Relaxed point defects in Te2O5 (P21)

Each is one defect in a periodic cell, named by the atoms that it adds and removes. Nearby atoms may have rearranged, and its site needn't be the most stable one. Unless it was free, the lattice is the bulk crystal's, which may come from another functional.

Nb in place of one Te atom (NbO40Te15, charge +2, atomic moments summing to 0.9 μB), loosely relaxed in r2SCAN:
56
Lattice="0 9.4602 0 -3.425 4.7301 -7.8245 -10.8208 0 -0.092" pbc="T T T"
Te -10.107 9.032 -7.765
Te -12.873 11.341 -7.796
Te -7.472 11.258 -7.779
Te -4.896 13.582 -7.762
Te -7.403 6.635 -7.707
O -3.264 7.868 -7.317
O -8.895 12.492 -7.163
O -11.615 12.678 -7.219
O -6.055 7.841 -7.137
O -6.276 12.554 -7.052
O -13.252 5.505 -7.046
O -8.749 7.866 -7.002
O -3.529 12.451 -7
O -11.441 7.938 -6.909
O -10.138 5.244 -6.436
O -4.678 9.838 -6.252
O -10.052 10.003 -6.155
O -4.821 5.016 -6.055
O -7.469 5.716 -6.093
O -7.444 10.431 -6.116
O -12.873 10.557 -6.09
Te -8.947 4.826 -4.978
Te -3.404 9.453 -4.909
Te -8.767 9.605 -4.788
Te -3.706 4.412 -4.621
O -10.783 4.152 -4.219
O -9.235 6.47 -4.12
O -9.168 11.291 -4.101
O -3.878 11.042 -3.956
O -3.704 6.116 -3.894
O -5.03 8.64 -3.909
O -10.439 8.892 -3.791
O -5.308 3.813 -3.716
Te -10.965 2.549 -3.3
Te -5.394 7.051 -2.999
Te -10.797 7.221 -3.015
Te -5.474 2.102 -2.81
O -9.606 3.064 -2.065
O -1.406 3.425 -1.853
O -6.727 8.06 -1.868
O -9.474 7.538 -1.66
O -1.287 8.273 -1.676
O -4.156 2.781 -1.606
O -4.082 7.45 -1.641
O -6.998 3.174 -1.43
O -7.961 0.727 -0.982
O -10.777 5.517 -0.891
O -5.271 0.699 -0.836
O -5.368 5.378 -0.827
O -8.056 5.461 -0.653
O -2.625 5.487 -0.715
O -2.551 0.8 -0.636
Nb -8.954 2.31 -0.472
O -10.535 0.654 -0.342
Te -6.739 8.931 -0.222
Te -1.274 4.217 -0.146

P in place of one Te atom (O40PTe15, charge -1), loosely relaxed in r2SCAN:
56
Lattice="0 9.4602 0 -3.425 4.7301 -7.8245 -10.8208 0 -0.092" pbc="T T T"
Te -12.872 11.337 -7.881
Te -7.435 6.634 -7.788
Te -7.455 11.361 -7.833
Te -12.844 6.51 -7.688
O -11.552 12.583 -7.272
O -11.464 7.87 -7.228
O -8.801 7.871 -7.166
O -3.465 12.484 -7.186
O -8.828 12.606 -7.201
O -6.151 12.615 -7.178
O -6.152 7.883 -7.124
O -3.471 7.949 -6.99
O -10.191 5.122 -6.283
O -10.109 9.947 -6.322
O -4.597 5.114 -6.2
O -7.48 5.753 -6.15
O -4.753 10.004 -6.214
O -12.877 10.473 -6.221
O -7.476 10.55 -6.154
Te -3.404 9.479 -4.955
Te -8.855 4.793 -4.928
Te -8.845 9.569 -4.942
O -2.547 4.265 -4.819
P -3.876 4.859 -4.803
O -3.919 6.27 -4.173
O -9.152 6.465 -4.151
O -9.145 11.19 -4.067
O -5.012 4.05 -3.973
O -5.115 8.714 -3.953
O -10.52 8.804 -3.949
O -3.679 11.035 -3.928
O -10.369 4.135 -3.718
Te -10.839 7.161 -3.09
Te -5.302 2.388 -3.025
Te -5.466 7.128 -3.038
Te -10.807 2.472 -2.948
O -6.671 3.451 -1.883
O -6.734 8.147 -1.865
O -9.496 7.506 -1.769
O -1.387 8.092 -1.8
O -4.035 2.819 -1.676
O -1.353 3.379 -1.69
O -4.079 7.483 -1.747
O -9.509 2.721 -1.561
O -10.852 0.701 -0.913
O -8.022 0.737 -0.881
O -10.787 5.459 -0.889
O -5.363 0.785 -0.84
O -8.068 5.497 -0.843
O -5.375 5.498 -0.84
O -2.655 0.766 -0.711
O -2.665 5.495 -0.748
Te -6.749 4.259 -0.186
Te -6.76 8.995 -0.201
Te -1.343 4.282 -0.059
Te -1.32 8.958 -0.13

P in place of one Te atom (O40PTe15, charge +1), loosely relaxed in r2SCAN:
56
Lattice="0 9.4602 0 -3.425 4.7301 -7.8245 -10.8208 0 -0.092" pbc="T T T"
Te -10.213 13.659 -7.863
Te -12.929 6.539 -7.813
Te -7.495 6.531 -7.777
Te -12.901 11.268 -7.8
Te -7.494 11.278 -7.782
O -11.532 7.661 -7.192
O -8.822 7.816 -7.19
O -6.138 7.737 -7.116
O -11.515 12.421 -7.142
O -8.827 12.549 -7.108
O -6.158 12.481 -7.075
O -3.409 7.78 -7.021
O -3.455 12.491 -7.031
O -10.206 9.758 -6.326
O -10.206 5.092 -6.181
O -4.762 9.786 -6.163
O -12.913 10.36 -6.166
O -4.821 5.062 -6.098
O -7.53 5.709 -6.105
O -7.522 10.402 -6.144
O -13.152 5.534 -6.012
P -3.664 5.385 -5.114
Te -8.85 4.761 -4.85
Te -3.41 9.4 -4.863
Te -8.904 9.475 -4.946
O -3.924 6.681 -4.388
O -9.26 11.151 -4.182
O -3.619 4.257 -4.021
O -9.161 6.422 -4.044
O -3.546 11.063 -3.96
O -10.539 8.767 -3.853
O -10.479 4.076 -3.787
O -5.122 8.961 -3.701
Te -4.888 2.828 -3.275
Te -10.847 2.394 -3.062
Te -10.833 7.111 -3.019
Te -5.513 7.308 -2.933
O -6.592 3.431 -1.946
O -9.495 2.633 -1.704
O -3.956 2.781 -1.669
O -1.328 3.291 -1.681
O -9.52 7.458 -1.66
O -4.085 7.468 -1.669
O -6.828 8.119 -1.737
O -1.371 8.061 -1.711
O -5.469 0.727 -0.776
O -8.174 5.339 -0.804
O -10.848 5.414 -0.804
O -5.448 5.488 -0.817
O -2.733 0.628 -0.692
O -10.885 0.697 -0.736
O -2.716 5.404 -0.719
O -8.232 0.565 -0.645
Te -6.781 4.162 -0.227
Te -1.393 4.188 -0.062
Te -1.388 8.862 -0.037

P in place of one Te atom (O40PTe15, atomic moments summing to 0.9 μB), loosely relaxed in r2SCAN:
56
Lattice="0 9.4602 0 -3.425 4.7301 -7.8245 -10.8208 0 -0.092" pbc="T T T"
Te -12.875 6.528 -7.772
Te -7.47 6.557 -7.757
Te -12.889 11.284 -7.839
Te -7.476 11.301 -7.798
O -11.462 7.771 -7.252
O -8.799 7.849 -7.183
O -11.531 12.474 -7.203
O -6.135 7.776 -7.095
O -6.158 12.51 -7.098
O -3.472 12.458 -7.077
O -8.827 12.56 -7.14
O -3.441 7.847 -6.993
O -10.157 9.854 -6.336
O -10.212 5.093 -6.229
O -4.748 9.881 -6.174
O -12.881 10.393 -6.196
O -4.833 5.061 -6.109
O -7.538 5.725 -6.093
O -7.505 10.45 -6.142
O -13.164 5.187 -5.671
P -3.733 5.244 -4.999
Te -8.893 9.501 -4.953
Te -8.885 4.749 -4.873
Te -3.385 9.416 -4.906
O -3.943 6.592 -4.321
O -9.186 6.406 -4.065
O -9.224 11.147 -4.125
O -10.555 8.756 -3.907
O -3.504 11.031 -3.927
O -10.489 4.059 -3.786
O -4.062 4.192 -3.846
O -5.111 8.899 -3.769
Te -5.024 2.613 -3.177
Te -10.845 2.392 -3.004
Te -10.86 7.117 -3.041
Te -5.488 7.248 -2.977
O -6.577 3.46 -1.956
O -6.79 8.117 -1.793
O -9.503 2.665 -1.659
O -1.341 3.312 -1.676
O -9.531 7.48 -1.702
O -4.074 7.471 -1.693
O -1.388 8.064 -1.728
O -3.969 2.76 -1.639
O -8.116 0.623 -0.782
O -10.883 0.674 -0.78
O -5.426 0.742 -0.784
O -10.82 5.415 -0.839
O -8.123 5.409 -0.844
O -5.409 5.5 -0.838
O -2.716 0.653 -0.675
O -2.694 5.423 -0.72
Te -6.748 4.216 -0.228
Te -6.774 8.939 -0.11
Te -1.37 4.208 -0.048
Te -1.367 8.888 -0.049

N in place of one O atom (NO39Te16, charge -1), loosely relaxed in r2SCAN:
56
Lattice="0 9.4602 0 -3.425 4.7301 -7.8245 -10.8208 0 -0.092" pbc="T T T"
Te -7.479 6.607 -7.785
Te -12.884 11.33 -7.847
Te -7.471 11.331 -7.794
Te -12.937 6.66 -7.737
O -11.549 12.543 -7.201
O -8.851 12.572 -7.151
O -6.152 12.574 -7.159
O -11.513 7.821 -7.148
O -8.845 7.832 -7.125
O -6.2 7.857 -7.149
O -3.425 12.578 -7.092
N -3.436 7.916 -6.894
O -10.152 5.133 -6.267
O -10.141 9.887 -6.295
O -4.732 5.127 -6.212
O -4.779 9.972 -6.226
O -12.893 10.51 -6.171
O -12.869 5.695 -6.118
O -7.49 5.735 -6.132
O -7.493 10.509 -6.12
Te -3.418 9.382 -5.011
Te -8.839 4.739 -4.933
Te -3.415 4.695 -4.881
Te -8.844 9.501 -4.938
O -3.731 6.293 -3.952
O -9.141 6.364 -4.048
O -5.115 8.63 -3.978
O -3.764 11.024 -4.009
O -9.158 11.112 -4.046
O -5.105 3.945 -3.911
O -10.504 4.015 -3.907
O -10.51 8.735 -3.94
Te -5.359 2.296 -3.052
Te -10.83 2.404 -2.995
Te -10.814 7.119 -3.039
Te -5.409 7.068 -3.007
O -6.749 3.368 -1.806
O -1.363 3.417 -1.765
O -6.764 8.144 -1.827
O -1.345 8.127 -1.762
O -9.516 2.791 -1.665
O -4.094 2.751 -1.674
O -9.49 7.531 -1.713
O -4.1 7.509 -1.669
O -10.829 5.526 -0.875
O -5.408 0.74 -0.798
O -10.825 0.757 -0.822
O -8.109 5.451 -0.794
O -5.396 5.465 -0.805
O -2.69 0.742 -0.731
O -8.143 0.757 -0.731
O -2.685 5.464 -0.732
Te -6.775 4.216 -0.161
Te -6.799 8.982 -0.159
Te -1.343 4.226 -0.062
Te -1.36 8.976 -0.1

N in place of one O atom (NO39Te16, charge +1, atomic moments summing to 1.5 μB), loosely relaxed in r2SCAN:
56
Lattice="0 9.4602 0 -3.425 4.7301 -7.8245 -10.8208 0 -0.092" pbc="T T T"
Te -7.447 6.617 -7.802
Te -7.447 11.328 -7.819
Te -12.83 6.515 -7.688
O -8.819 7.839 -7.161
O -11.497 7.897 -7.182
O -6.15 7.855 -7.181
O -11.611 12.623 -7.238
O -8.865 12.554 -7.192
O -6.156 12.603 -7.205
O -3.474 12.484 -7.113
O -3.469 7.972 -6.975
O -10.176 5.122 -6.264
O -10.079 9.948 -6.272
O -4.783 9.994 -6.301
O -4.597 5.011 -6.245
O -7.461 5.713 -6.188
O -12.865 10.518 -6.208
O -7.455 10.523 -6.145
Te -3.437 9.494 -5.052
Te -3.655 3.877 -4.991
Te -8.82 4.738 -4.931
Te -8.791 9.506 -4.916
O -2.566 6.704 -4.341
O -3.902 11.213 -4.227
O -9.067 6.387 -4.082
O -5.277 3.836 -3.959
N -3.474 5.957 -3.978
O -5.076 8.65 -3.979
O -10.462 8.753 -3.95
O -9.034 11.105 -3.972
O -10.384 4.016 -3.815
Te -10.775 7.11 -3.099
Te -10.73 2.366 -2.956
Te -5.489 7.146 -2.957
Te -5.605 2.251 -2.848
O -6.771 8.122 -1.879
O -6.784 3.425 -1.827
O -1.338 3.355 -1.757
O -1.376 8.03 -1.825
O -4.14 2.744 -1.727
O -9.499 7.546 -1.723
O -4.096 7.512 -1.703
O -9.499 2.738 -1.542
O -10.851 0.695 -0.938
O -7.996 0.743 -0.878
O -10.767 5.456 -0.907
O -5.385 0.745 -0.839
O -2.692 0.768 -0.81
O -8.021 5.521 -0.825
O -5.381 5.465 -0.846
O -2.68 5.472 -0.801
Te -6.769 8.977 -0.166
Te -1.379 8.975 -0.228
Te -6.749 4.262 -0.116
Te -1.354 4.256 -0.128
Te -9.425 6.58 -0.082

N in place of one O atom (NO39Te16, charge +3), loosely relaxed in r2SCAN:
56
Lattice="0 9.4602 0 -3.425 4.7301 -7.8245 -10.8208 0 -0.092" pbc="T T T"
Te -7.532 6.643 -7.856
Te -12.879 11.305 -7.709
Te -7.488 11.382 -7.745
O -11.542 7.805 -7.24
O -6.109 7.755 -7.235
O -8.843 7.911 -7.19
O -8.883 12.66 -7.18
O -3.409 7.881 -7.115
O -11.556 12.572 -7.106
O -6.229 12.593 -7.102
O -3.407 12.458 -6.63
O -12.983 5.557 -6.357
O -10.186 5.293 -6.295
O -7.493 5.764 -6.225
O -4.788 9.775 -6.198
O -10.217 9.854 -6.223
O -7.558 10.449 -6.145
O -12.902 10.514 -5.969
N -2.94 5.401 -5.235
Te -8.91 4.884 -4.887
Te -3.555 9.069 -4.938
Te -8.87 9.51 -4.881
Te -3.011 2.941 -4.733
O -3.499 6.319 -4.717
O -4.777 3.597 -4.177
O -9.12 11.187 -4.068
O -10.563 4.088 -4.038
O -9.192 6.511 -4.005
O -5.187 8.48 -3.962
O -3.803 10.738 -3.977
O -10.499 8.9 -3.745
Te -10.777 2.451 -3.111
Te -5.646 2.352 -2.892
Te -10.852 7.273 -2.885
Te -5.652 7.07 -2.773
O -6.78 3.58 -1.906
O -9.433 3.036 -1.84
O -1.334 3.477 -1.813
O -6.879 8.156 -1.815
O -4.205 2.824 -1.749
O -4.131 7.465 -1.715
O -1.355 8.19 -1.568
O -9.563 7.61 -1.481
O -10.803 0.996 -1.068
O -2.924 0.741 -0.968
O -5.565 0.856 -0.888
O -8.169 0.731 -0.836
O -5.501 5.592 -0.799
O -8.151 5.47 -0.739
O -2.763 5.48 -0.741
O -10.853 5.556 -0.734
Te -9.466 2.02 -0.25
Te -6.783 4.298 -0.114
Te -1.428 4.275 -0.148
Te -6.837 9.033 -0.093
Te -1.576 9.213 -0.027

N in place of one O atom (NO39Te16, atomic moments summing to 0.8 μB), loosely relaxed in r2SCAN:
56
Lattice="0 9.4602 0 -3.425 4.7301 -7.8245 -10.8208 0 -0.092" pbc="T T T"
Te -7.435 6.634 -7.79
Te -12.843 6.651 -7.833
Te -7.426 11.334 -7.677
Te -12.852 11.35 -7.693
O -11.507 7.852 -7.164
O -8.814 7.863 -7.118
O -6.133 7.895 -7.145
O -3.399 7.883 -7.065
O -11.502 12.595 -7.131
O -8.826 12.614 -7.064
O -6.166 12.577 -7.04
O -3.319 12.561 -6.9
O -4.706 5.126 -6.358
O -10.083 5.179 -6.24
O -12.866 5.792 -6.169
O -10.108 9.878 -6.219
O -4.704 9.933 -6.236
O -7.458 5.819 -6.09
O -12.825 10.403 -6.084
O -7.464 10.478 -6.025
Te -8.715 4.614 -5.03
Te -3.451 4.746 -4.987
Te -8.794 9.42 -4.904
Te -3.456 9.443 -4.863
O -3.924 6.388 -4.17
O -10.38 3.973 -3.952
O -5.126 3.975 -3.965
O -8.948 6.23 -3.953
O -5.26 8.724 -4.01
O -10.49 8.519 -3.936
O -9.094 10.978 -3.924
O -3.756 11.051 -3.946
Te -5.532 7.091 -3.155
Te -10.546 6.86 -3.091
Te -10.746 2.392 -2.972
Te -5.409 2.398 -2.995
O -2.954 8.012 -2.214
O -6.739 3.471 -1.802
O -1.292 3.465 -1.774
N -4.052 7.536 -1.75
O -6.735 8.086 -1.761
O -4.11 2.842 -1.657
O -9.424 2.904 -1.685
O -9.556 7.549 -1.613
O -10.719 0.873 -0.905
O -5.369 0.744 -0.783
O -8.044 0.774 -0.771
O -10.769 5.518 -0.795
O -2.689 0.803 -0.723
O -8.077 5.523 -0.72
O -5.372 5.527 -0.744
O -2.639 5.509 -0.709
Te -1.342 8.902 -0.212
Te -6.749 4.272 -0.122
Te -1.324 4.263 -0.086
Te -6.756 8.993 -0.136

N in place of one O atom (NO39Te16, charge +2, atomic moments summing to 0.8 μB), loosely relaxed in r2SCAN:
56
Lattice="0 9.4602 0 -3.425 4.7301 -7.8245 -10.8208 0 -0.092" pbc="T T T"
Te -12.843 11.359 -7.852
Te -12.807 6.568 -7.774
O -8.839 7.873 -7.257
O -6.198 7.853 -7.275
O -6.169 12.614 -7.315
O -11.528 7.967 -7.183
O -8.894 12.582 -7.195
O -11.635 12.711 -7.191
O -3.513 12.536 -7.126
O -3.723 8.525 -6.369
O -4.691 5.013 -6.303
O -10.163 5.198 -6.277
O -7.476 5.727 -6.306
O -10.051 10.003 -6.277
O -7.382 10.512 -6.281
O -12.855 10.646 -6.12
Te -3.826 3.76 -5.093
Te -8.755 4.845 -4.979
O -12.763 6.149 -4.874
Te -8.756 9.594 -4.928
Te -3.272 9.531 -4.824
O -4.344 11.167 -4.77
N -2.867 6.767 -4.308
O -5.472 3.814 -4.06
O -8.959 6.499 -4.117
O -3.891 6.026 -4.003
O -5.046 8.825 -3.982
O -9.005 11.217 -4.005
O -10.374 8.844 -3.924
O -10.332 4.166 -3.797
Te -10.663 7.176 -3.095
Te -10.725 2.516 -3.007
Te -5.6 7.29 -3.034
Te -5.822 2.297 -2.892
O -4.218 2.691 -1.916
O -1.358 8.066 -1.881
O -6.851 8.228 -1.865
O -6.884 3.481 -1.839
O -4.212 7.617 -1.77
O -1.311 3.431 -1.706
O -9.466 7.627 -1.665
O -9.54 2.876 -1.535
O -10.865 0.748 -0.983
O -2.817 5.58 -1.04
O -5.46 0.779 -0.885
O -2.743 0.789 -0.938
O -10.739 5.535 -0.88
O -5.445 5.515 -0.91
O -8.044 0.814 -0.845
O -8.026 5.592 -0.79
Te -1.418 9.047 -0.304
Te -1.518 4.446 -0.173
Te -4.063 1.912 -0.101
Te -6.766 4.324 -0.119
Te -4.094 6.67 -0.091
Te -6.789 9.015 -0.143

Ru in place of one Te atom (O40RuTe15, charge -4, atomic moments summing to 1.9 μB), loosely relaxed in r2SCAN:
56
Lattice="0 9.4602 0 -3.425 4.7301 -7.8245 -10.8208 0 -0.092" pbc="T T T"
Te -7.477 6.596 -7.78
Ru -12.889 6.658 -7.828
Te -12.881 11.342 -7.814
Te -7.466 11.34 -7.764
O -11.561 12.555 -7.165
O -6.104 12.625 -7.184
O -8.817 7.835 -7.116
O -6.156 7.814 -7.147
O -11.51 7.858 -7.069
O -8.893 12.619 -7.138
O -3.419 12.584 -7.083
O -3.441 7.882 -7.02
O -10.137 5.221 -6.246
O -4.684 5.203 -6.223
O -10.077 9.917 -6.24
O -4.748 9.933 -6.246
O -7.484 5.729 -6.119
O -12.915 10.477 -6.138
O -12.83 5.736 -6.02
O -7.46 10.503 -6.013
Te -8.873 4.677 -4.935
Te -3.296 4.806 -4.937
Te -8.767 9.434 -4.937
Te -3.468 9.423 -4.934
O -10.544 3.87 -4.065
O -10.532 8.646 -3.988
O -5.216 8.646 -4.012
O -5.202 3.939 -3.929
O -9.107 6.247 -3.937
O -3.743 6.358 -3.949
O -9.045 10.975 -3.937
O -3.752 10.986 -3.937
Te -10.788 2.318 -2.981
Te -5.459 2.382 -2.993
Te -10.833 7.087 -3.02
Te -5.44 7.077 -3.002
O -9.515 2.889 -1.761
O -6.784 3.349 -1.79
O -1.363 3.369 -1.835
O -6.768 8.124 -1.822
O -1.355 8.1 -1.785
O -4.132 2.8 -1.654
O -9.518 7.549 -1.707
O -4.146 7.558 -1.711
O -10.84 0.774 -0.903
O -10.8 5.503 -0.855
O -8.105 0.745 -0.81
O -5.393 0.75 -0.801
O -2.709 0.757 -0.77
O -5.448 5.434 -0.772
O -8.1 5.492 -0.767
O -2.668 5.433 -0.734
Te -6.828 9.018 -0.156
Te -6.821 4.203 -0.105
Te -1.337 4.198 -0.124
Te -1.323 9.032 -0.126

Ru in place of one Te atom (O40RuTe15, charge -2, atomic moments summing to 1.9 μB), loosely relaxed in r2SCAN:
56
Lattice="0 9.4602 0 -3.425 4.7301 -7.8245 -10.8208 0 -0.092" pbc="T T T"
Ru -12.885 6.629 -7.836
Te -7.481 6.591 -7.777
Te -12.886 11.33 -7.829
Te -7.476 11.331 -7.781
O -11.543 12.53 -7.179
O -6.13 12.563 -7.189
O -11.51 7.81 -7.095
O -8.811 7.845 -7.104
O -6.138 7.804 -7.142
O -3.43 7.902 -7.056
O -8.844 12.581 -7.141
O -3.416 12.576 -7.096
O -10.148 5.132 -6.262
O -10.118 9.902 -6.254
O -4.736 5.128 -6.221
O -4.76 9.904 -6.229
O -12.909 10.478 -6.166
O -7.493 5.727 -6.121
O -12.895 5.814 -6.053
O -7.472 10.514 -6.1
Te -8.862 4.697 -4.921
Te -3.319 4.797 -4.947
Te -3.441 9.442 -4.915
Te -8.816 9.474 -4.928
O -10.526 3.949 -3.98
O -9.14 6.316 -4.015
O -3.749 6.371 -3.987
O -3.74 11.034 -3.975
O -9.11 11.065 -4.006
O -5.114 3.987 -3.886
O -10.493 8.704 -3.946
O -5.137 8.672 -3.926
Te -10.81 2.36 -2.978
Te -5.424 2.397 -3.003
Te -10.827 7.099 -3.042
Te -5.409 7.06 -3.008
O -6.758 3.393 -1.805
O -1.376 3.416 -1.787
O -6.749 8.095 -1.808
O -1.353 8.104 -1.783
O -9.518 2.86 -1.715
O -9.509 7.511 -1.711
O -4.101 7.487 -1.669
O -4.11 2.779 -1.644
O -10.851 0.777 -0.883
O -10.838 5.505 -0.854
O -8.12 0.698 -0.773
O -5.413 0.743 -0.793
O -2.727 0.723 -0.757
O -8.117 5.464 -0.776
O -5.416 5.46 -0.77
O -2.708 5.438 -0.722
Te -6.806 8.981 -0.161
Te -6.813 4.197 -0.111
Te -1.352 4.216 -0.094
Te -1.336 9.008 -0.127

Ru in place of one Te atom (O40RuTe15, atomic moments summing to 1.9 μB), loosely relaxed in r2SCAN:
56
Lattice="0 9.4602 0 -3.425 4.7301 -7.8245 -10.8208 0 -0.092" pbc="T T T"
Ru -12.849 6.588 -7.845
Te -7.46 6.601 -7.765
Te -12.88 11.333 -7.835
Te -7.453 11.323 -7.778
O -11.494 7.796 -7.189
O -11.562 12.574 -7.192
O -6.128 12.56 -7.164
O -6.125 7.815 -7.135
O -8.812 7.851 -7.116
O -3.407 7.889 -7.085
O -8.835 12.571 -7.135
O -3.427 12.573 -7.085
O -10.168 5.137 -6.269
O -10.13 9.891 -6.263
O -4.763 5.123 -6.216
O -13.003 5.858 -6.232
O -4.741 9.896 -6.227
O -12.886 10.489 -6.17
O -7.497 5.73 -6.121
O -7.48 10.508 -6.1
Te -8.859 4.726 -4.921
Te -8.829 9.482 -4.916
Te -3.417 9.474 -4.911
Te -3.519 4.661 -4.848
O -9.154 6.346 -4.035
O -3.749 6.309 -3.999
O -9.129 11.086 -3.985
O -3.748 11.092 -4.004
O -10.525 3.971 -3.947
O -5.123 3.962 -3.867
O -10.499 8.727 -3.934
O -5.082 8.71 -3.888
Te -5.414 2.324 -2.96
Te -10.837 2.362 -3.018
Te -10.822 7.112 -3.042
Te -5.411 7.107 -2.985
O -6.751 3.38 -1.806
O -1.35 3.399 -1.771
O -6.757 8.124 -1.815
O -1.353 8.114 -1.778
O -9.545 2.81 -1.66
O -9.502 7.515 -1.706
O -4.085 7.494 -1.658
O -4.091 2.768 -1.65
O -10.843 0.767 -0.852
O -10.814 5.493 -0.859
O -8.137 0.693 -0.764
O -5.416 0.761 -0.798
O -8.09 5.471 -0.778
O -5.395 5.469 -0.795
O -2.709 0.724 -0.744
O -2.69 5.438 -0.729
Te -6.77 4.229 -0.132
Te -1.338 4.225 -0.091
Te -6.766 8.96 -0.145
Te -1.346 8.98 -0.123

Ru in place of one Te atom (O40RuTe15, charge +2, atomic moments summing to 1.8 μB), loosely relaxed in r2SCAN:
56
Lattice="0 9.4602 0 -3.425 4.7301 -7.8245 -10.8208 0 -0.092" pbc="T T T"
Te -7.46 6.654 -7.763
Te -7.473 11.37 -7.763
Te -12.896 11.366 -7.71
O -11.532 7.74 -7.229
O -11.495 12.562 -7.162
O -8.816 12.685 -7.194
O -6.124 7.836 -7.103
O -8.821 7.892 -7.148
O -3.397 7.853 -7.059
O -6.13 12.584 -7.124
O -3.418 12.78 -6.951
O -10.159 5.234 -6.314
O -4.832 5.314 -6.264
O -10.219 9.835 -6.274
O -12.942 5.619 -6.239
O -7.503 5.743 -6.15
O -4.735 9.855 -6.131
O -7.53 10.549 -6.107
O -12.971 10.603 -6.004
Ru -3.476 4.792 -5.144
Te -8.88 4.794 -4.931
Te -3.423 9.255 -4.867
Te -8.895 9.548 -4.916
O -4.346 3.477 -4.241
O -5.118 8.301 -4.122
O -9.268 11.211 -4.141
O -9.102 6.432 -4.037
O -10.562 4.128 -3.927
O -3.607 6.019 -3.95
O -10.486 8.788 -3.832
O -3.741 10.532 -3.539
Te -10.883 2.477 -3.09
Te -10.76 7.132 -3
Te -5.265 2.224 -2.938
Te -5.558 7.033 -2.835
O -6.658 3.474 -1.882
O -6.782 8.214 -1.888
O -9.508 2.808 -1.764
O -4.033 2.843 -1.652
O -1.331 3.453 -1.708
O -4.096 7.494 -1.693
O -1.371 8.089 -1.745
O -9.516 7.542 -1.587
O -10.874 0.798 -0.882
O -5.452 0.866 -0.906
O -8.157 0.697 -0.849
O -2.743 0.751 -0.761
O -5.468 5.579 -0.777
O -8.185 5.433 -0.719
O -2.73 5.469 -0.693
O -10.869 5.576 -0.718
Te -6.789 4.244 -0.165
Te -6.789 9.023 -0.156
Te -9.48 1.893 -0.102
Te -1.412 8.998 -0.145
Te -1.38 4.277 -0.047

Ru in place of one Te atom (O40RuTe15, charge +4), loosely relaxed in r2SCAN:
56
Lattice="0 9.4602 0 -3.425 4.7301 -7.8245 -10.8208 0 -0.092" pbc="T T T"
Te -12.955 6.696 -7.887
Te -10.261 13.767 -7.85
Te -7.504 6.671 -7.788
Te -12.854 11.306 -7.844
Te -7.493 11.389 -7.766
O -11.587 7.822 -7.166
O -6.166 7.872 -7.184
O -8.855 7.908 -7.148
O -3.459 7.924 -7.064
O -11.585 12.561 -7.126
O -8.857 12.659 -7.129
O -6.122 12.658 -7.089
O -3.505 12.551 -6.896
O -10.192 9.917 -6.251
O -4.794 9.908 -6.256
O -10.178 5.225 -6.185
O -13.304 5.632 -6.2
O -7.447 5.776 -6.167
O -12.882 10.461 -6.175
O -7.487 10.558 -6.115
O -3.882 5.379 -5.837
Ru -3.598 3.597 -4.969
Te -3.439 9.473 -5.011
Te -8.779 4.856 -4.88
Te -8.857 9.586 -4.898
O -3.876 11.249 -4.285
O -2.294 4.042 -4.094
O -9.179 11.256 -4.102
O -5.157 3.858 -4.008
O -9.029 6.526 -4.033
O -10.395 4.224 -3.798
O -10.459 8.852 -3.845
O -5.066 8.877 -3.794
Te -10.82 2.536 -3.127
Te -10.734 7.156 -3.093
Te -5.664 2.286 -2.829
Te -5.567 7.348 -2.839
O -1.361 3.397 -1.753
O -6.812 3.476 -1.834
O -1.373 8.077 -1.789
O -6.877 8.225 -1.776
O -4.159 2.721 -1.747
O -9.517 2.825 -1.731
O -9.564 7.612 -1.605
O -4.101 7.588 -1.647
O -10.905 0.829 -0.896
O -5.52 0.834 -0.788
O -2.751 0.788 -0.79
O -10.844 5.542 -0.839
O -8.124 5.457 -0.825
O -2.739 5.539 -0.77
O -5.47 5.572 -0.799
O -8.216 0.72 -0.693
Te -1.435 9.02 -0.234
Te -6.791 4.293 -0.107
Te -1.428 4.308 -0.145

Ru in place of one Te atom (O40RuTe15, charge -3, atomic moments summing to 1 μB), loosely relaxed in r2SCAN:
56
Lattice="0 9.4602 0 -3.425 4.7301 -7.8245 -10.8208 0 -0.092" pbc="T T T"
Te -7.48 6.594 -7.77
Ru -12.895 6.654 -7.825
Te -12.882 11.337 -7.822
Te -7.476 11.343 -7.787
O -11.556 12.547 -7.173
O -8.856 12.582 -7.151
O -6.143 12.591 -7.2
O -8.825 7.839 -7.103
O -6.166 7.827 -7.136
O -11.523 7.858 -7.064
O -3.431 12.565 -7.094
O -3.452 7.889 -7.011
O -10.124 5.163 -6.268
O -4.712 5.137 -6.226
O -10.097 9.928 -6.248
O -4.762 9.941 -6.226
O -12.914 10.484 -6.153
O -7.485 5.729 -6.111
O -7.463 10.522 -6.105
O -12.846 5.709 -6.031
Te -8.866 4.68 -4.924
Te -3.295 4.773 -4.941
Te -3.459 9.425 -4.93
Te -8.798 9.469 -4.934
O -10.546 3.932 -4.032
O -9.118 6.282 -3.975
O -3.747 6.342 -3.961
O -5.17 8.629 -3.97
O -10.486 8.677 -3.968
O -9.074 11.039 -3.991
O -5.185 3.945 -3.914
O -3.754 10.988 -3.935
Te -10.796 2.373 -2.964
Te -5.447 2.384 -2.988
Te -5.421 7.036 -3.013
Te -10.817 7.09 -3.032
O -9.506 2.898 -1.755
O -6.764 3.393 -1.784
O -1.385 3.422 -1.802
O -6.744 8.093 -1.821
O -1.358 8.093 -1.79
O -9.508 7.532 -1.706
O -4.117 7.499 -1.679
O -4.126 2.792 -1.64
O -10.842 0.766 -0.896
O -10.819 5.507 -0.854
O -8.094 0.743 -0.811
O -5.384 0.734 -0.8
O -2.71 0.748 -0.756
O -8.1 5.49 -0.775
O -5.412 5.458 -0.764
O -2.7 5.461 -0.726
Te -6.822 9.002 -0.175
Te -6.828 4.202 -0.094
Te -1.353 4.217 -0.092
Te -1.329 9.018 -0.138
